Relaxed structures from a DFT study of gaseous Rh(C2H4)2; name: bis(ethylene)rhodium

They can include metastable forms and fragments. An ion may have rearranged or come apart. Learned potentials proposed many of the starting structures.

The neutral form of Rh(C2H4)2 (4 C, 8 H and 1 Rh atoms, doublet), relaxed in ωB97X-D3(BJ):
13
pbc="F F F"
Rh -0.002 0.002 -0.001
C -0.724 1.296 1.525
C 0.005 0.259 2.11
H -1.82 1.269 1.513
H -0.272 2.285 1.383
H -0.508 -0.597 2.564
H 1.04 0.42 2.436
C -0.222 -1.159 -1.769
C 0.942 -0.396 -1.865
H -0.173 -2.22 -1.495
H -1.14 -0.844 -2.28
H 0.954 0.531 -2.452
H 1.922 -0.846 -1.668

The cation of Rh(C2H4)2 (4 C, 8 H and 1 Rh atoms, charge +1, singlet), relaxed in ωB97X-D3(BJ):
13
pbc="F F F"
Rh 0.692 -0.319 0.965
C -0.784 1.12 0.892
C 0.367 1.576 0.217
H -0.959 1.394 1.943
H -1.683 0.832 0.339
H 0.387 1.651 -0.874
H 1.101 2.211 0.735
C 0.748 -1.103 -0.943
C -0.403 -1.559 -0.268
H 0.672 -0.366 -1.748
H 1.66 -1.717 -0.966
H -1.397 -1.185 -0.534
H -0.4 -2.534 0.242

The anion of Rh(C2H4)2 (4 C, 8 H and 1 Rh atoms, charge -1, singlet), relaxed in ωB97X-D3(BJ):
13
pbc="F F F"
Rh -0.005 -0.629 0.213
C 0.149 0.11 2.173
C -0.479 1.045 1.28
H 1.162 0.294 2.562
H -0.494 -0.448 2.876
H 0.066 1.947 0.956
H -1.567 1.211 1.353
C -0.157 -1.233 -1.793
C 0.486 0.045 -1.649
H 0.478 -2.111 -2.008
H -1.168 -1.312 -2.218
H -0.047 0.963 -1.943
H 1.575 0.119 -1.801
